Relaxed surfaces of Bi3Pt3O11 (Pn-3)

Miller indices refer to the conventional cell with roughly a = 9.4 Å. A slab's termination, or an adsorbate's site, needn't be the most stable one. Unless it was free, the lattice is the bulk crystal's, which may come from another functional.

A (100) slab with O2H added as an adsorbate (12 Bi, 1 H, 46 O and 12 Pt atoms), relaxed in RPBE with the first 35 atoms held:
71
Lattice="9.6005 0 0 0 9.6005 0 0 0 24.8118" pbc="T T F"
O 9.059 2.504 6.202
Bi 9.581 9.548 6.51
O 0.845 7.523 6.751
O 7.405 0.441 7.158
O 7.253 4.43 7.177
Pt 7.431 2.522 7.315
O 7.176 7.23 7.431
Bi 1.065 3.706 7.512
Bi 3.825 1.185 7.644
O 1.465 1.304 7.696
O 3.349 3.289 7.727
O 2.421 5.872 8.634
O 5.872 2.391 8.696
Pt 7.19 5.701 8.716
Pt 0.92 7.237 8.699
O 2.458 8.547 8.74
Pt 7.198 8.719 8.745
O 9.243 8.852 8.702
O 5.196 5.608 8.774
O 9.245 5.624 8.784
Pt 3.948 7.157 8.811
O 5.187 8.787 8.825
O 8.655 2.377 8.864
O 3.385 1.415 9.741
O 1.415 3.385 9.741
Bi 1.137 1.137 10.019
Bi 3.663 3.663 10.019
O 7.2 7.2 10.12
Pt 7.2 2.4 10.269
O 7.146 0.376 10.359
O 7.254 4.425 10.359
O 0.797 7.146 10.78
O 4.003 7.254 10.78
Bi 4.8 0 11.156
Bi 0 4.8 11.156
O 5.606 2.318 11.494
O 8.803 2.455 11.493
O 2.328 5.149 11.92
Pt 2.375 7.183 12.006
O 2.453 9.201 11.95
O 2.291 2.329 12.136
Bi 5.949 6.01 12.451
O 8.178 6.174 12.721
O 6.137 8.193 12.748
Bi 8.441 8.573 12.912
O 0.375 3.948 13.447
O 4.411 0.827 13.45
Pt 8.76 2.328 13.477
O 7.249 3.672 13.537
Pt 2.357 3.842 13.521
O 3.809 7.128 13.529
O 1.031 7.163 13.522
Pt 2.397 0.851 13.567
Pt 5.723 2.394 13.594
O 4.403 3.967 13.606
O 0.401 0.784 13.72
O 7.275 1.036 13.707
O 6.159 5.934 14.744
O 2.381 2.369 14.84
Bi 8.441 5.825 14.874
O 8.189 7.953 14.931
Bi 5.04 8.552 14.945
Pt 2.384 7.083 15.039
O 2.456 5.047 15.144
O 2.757 9.107 15.083
O 5.614 2.593 15.527
Bi 4.658 4.65 15.845
O 3.988 7.025 16.237
H 9.373 8.38 16.255
O 0.944 6.904 16.45
O 0.454 8.157 16.95

A (100) slab (12 Bi, 44 O and 12 Pt atoms), relaxed in RPBE with the first 35 atoms held:
68
Lattice="9.6005 0 0 0 9.6005 0 0 0 24.8118" pbc="T T F"
O 9.059 2.504 6.202
Bi 9.581 9.548 6.51
O 0.845 7.523 6.751
O 7.405 0.441 7.158
O 7.253 4.43 7.177
Pt 7.431 2.522 7.315
O 7.176 7.23 7.431
Bi 1.065 3.706 7.512
Bi 3.825 1.185 7.644
O 1.465 1.304 7.696
O 3.349 3.289 7.727
O 2.421 5.872 8.634
O 5.872 2.391 8.696
Pt 7.19 5.701 8.716
Pt 0.92 7.237 8.699
O 2.458 8.547 8.74
Pt 7.198 8.719 8.745
O 9.243 8.852 8.702
O 5.196 5.608 8.774
O 9.245 5.624 8.784
Pt 3.948 7.157 8.811
O 5.187 8.787 8.825
O 8.655 2.377 8.864
O 3.385 1.415 9.741
O 1.415 3.385 9.741
Bi 1.137 1.137 10.019
Bi 3.663 3.663 10.019
O 7.2 7.2 10.12
Pt 7.2 2.4 10.269
O 7.146 0.376 10.359
O 7.254 4.425 10.359
O 0.797 7.146 10.78
O 4.003 7.254 10.78
Bi 4.8 0 11.156
Bi 0 4.8 11.156
O 5.606 2.327 11.495
O 8.807 2.454 11.497
O 2.31 5.168 11.926
Pt 2.364 7.203 11.995
O 2.457 9.229 11.96
O 2.3 2.356 12.164
Bi 6.03 6.051 12.289
O 8.198 6.157 12.717
O 6.053 8.181 12.792
Bi 8.7 8.531 13.095
O 4.438 0.851 13.471
Pt 8.76 2.322 13.485
O 7.273 3.708 13.51
Pt 2.349 3.874 13.537
O 0.366 3.953 13.456
O 1.027 7.212 13.524
O 3.742 7.19 13.531
Pt 2.43 0.882 13.599
Pt 5.733 2.422 13.591
O 4.394 3.996 13.605
O 7.265 1.058 13.748
O 0.422 0.789 13.797
O 6.129 5.934 14.686
Bi 8.296 5.656 14.846
O 2.403 2.412 14.87
Bi 5.215 8.634 14.929
Pt 2.483 7.173 15.01
O 8.27 7.818 15.026
O 2.451 5.138 15.146
O 2.815 9.16 15.111
O 5.665 2.659 15.54
Bi 4.67 4.632 15.821
O 4.07 7.123 16.192

A (100) slab with OH added as an adsorbate (12 Bi, 1 H, 45 O and 12 Pt atoms), relaxed in RPBE with the first 35 atoms held:
70
Lattice="9.6005 0 0 0 9.6005 0 0 0 24.8118" pbc="T T F"
O 9.059 2.504 6.202
Bi 9.581 9.548 6.51
O 0.845 7.523 6.751
O 7.405 0.441 7.158
O 7.253 4.43 7.177
Pt 7.431 2.522 7.315
O 7.176 7.23 7.431
Bi 1.065 3.706 7.512
Bi 3.825 1.185 7.644
O 1.465 1.304 7.696
O 3.349 3.289 7.727
O 2.421 5.872 8.634
O 5.872 2.391 8.696
Pt 7.19 5.701 8.716
Pt 0.92 7.237 8.699
O 2.458 8.547 8.74
Pt 7.198 8.719 8.745
O 9.243 8.852 8.702
O 5.196 5.608 8.774
O 9.245 5.624 8.784
Pt 3.948 7.157 8.811
O 5.187 8.787 8.825
O 8.655 2.377 8.864
O 3.385 1.415 9.741
O 1.415 3.385 9.741
Bi 1.137 1.137 10.019
Bi 3.663 3.663 10.019
O 7.2 7.2 10.12
Pt 7.2 2.4 10.269
O 7.146 0.376 10.359
O 7.254 4.425 10.359
O 0.797 7.146 10.78
O 4.003 7.254 10.78
Bi 4.8 0 11.156
Bi 0 4.8 11.156
O 5.591 2.315 11.481
O 8.803 2.46 11.495
O 2.337 5.163 11.914
Pt 2.382 7.191 12.005
O 2.437 9.213 11.961
O 2.354 2.351 12.165
Bi 6.145 5.85 12.392
O 8.28 6.223 12.652
O 6.176 8.149 12.653
Bi 8.401 8.697 12.742
O 4.418 0.797 13.491
Pt 8.742 2.393 13.481
O 7.188 3.727 13.488
Pt 2.38 3.875 13.521
O 0.388 3.993 13.458
O 3.804 7.217 13.539
Pt 2.394 0.862 13.594
Pt 5.696 2.397 13.576
O 4.418 3.989 13.582
O 1.013 7.202 13.592
O 0.383 0.845 13.677
O 7.265 1.06 13.651
O 6.18 6.055 14.7
Bi 8.855 6.092 14.836
O 8.074 8.094 14.8
O 2.395 2.409 14.854
Bi 5.506 8.283 14.857
Pt 2.464 7.218 15.025
O 2.519 5.153 15.107
O 2.458 9.19 15.145
O 5.636 2.649 15.505
Bi 4.696 4.714 15.794
O 4.072 7.099 16.206
O 0.917 7.127 16.387
H 0.667 8.066 16.497

A (100) slab with OH added as an adsorbate (12 Bi, 1 H, 45 O and 12 Pt atoms), relaxed in RPBE with the first 35 atoms held:
70
Lattice="9.6005 0 0 0 9.6005 0 0 0 24.8118" pbc="T T F"
O 9.059 2.504 6.202
Bi 9.581 9.548 6.51
O 0.845 7.523 6.751
O 7.405 0.441 7.158
O 7.253 4.43 7.177
Pt 7.431 2.522 7.315
O 7.176 7.23 7.431
Bi 1.065 3.706 7.512
Bi 3.825 1.185 7.644
O 1.465 1.304 7.696
O 3.349 3.289 7.727
O 2.421 5.872 8.634
O 5.872 2.391 8.696
Pt 7.19 5.701 8.716
Pt 0.92 7.237 8.699
O 2.458 8.547 8.74
Pt 7.198 8.719 8.745
O 9.243 8.852 8.702
O 5.196 5.608 8.774
O 9.245 5.624 8.784
Pt 3.948 7.157 8.811
O 5.187 8.787 8.825
O 8.655 2.377 8.864
O 3.385 1.415 9.741
O 1.415 3.385 9.741
Bi 1.137 1.137 10.019
Bi 3.663 3.663 10.019
O 7.2 7.2 10.12
Pt 7.2 2.4 10.269
O 7.146 0.376 10.359
O 7.254 4.425 10.359
O 0.797 7.146 10.78
O 4.003 7.254 10.78
Bi 4.8 0 11.156
Bi 0 4.8 11.156
O 5.588 2.334 11.498
O 8.814 2.417 11.512
O 2.309 5.213 11.921
Bi 6.139 6.107 11.895
Pt 2.366 7.234 12.003
O 2.46 9.269 11.973
O 2.396 2.426 12.201
O 8.21 6.179 12.644
O 6.136 8.159 12.699
Bi 8.743 8.601 12.996
O 7.216 3.826 13.441
O 0.355 4.042 13.418
O 4.43 0.88 13.535
Pt 8.71 2.446 13.543
Pt 2.354 3.96 13.543
O 3.742 7.239 13.505
O 1.032 7.301 13.542
O 0.393 0.879 13.62
Pt 2.422 0.946 13.62
Pt 5.675 2.475 13.587
O 4.376 4.075 13.634
O 7.218 1.119 13.667
Bi 8.296 5.492 14.758
O 2.403 2.496 14.88
O 8.069 7.914 14.909
Bi 5.794 8.266 14.908
O 6.143 6.016 14.962
Pt 2.511 7.341 15.012
O 2.42 5.286 15.111
O 2.41 9.264 15.155
O 5.706 2.776 15.543
O 8.655 2.795 15.53
H 7.727 2.564 15.772
Bi 4.577 4.677 15.848
O 4.034 7.191 16.211
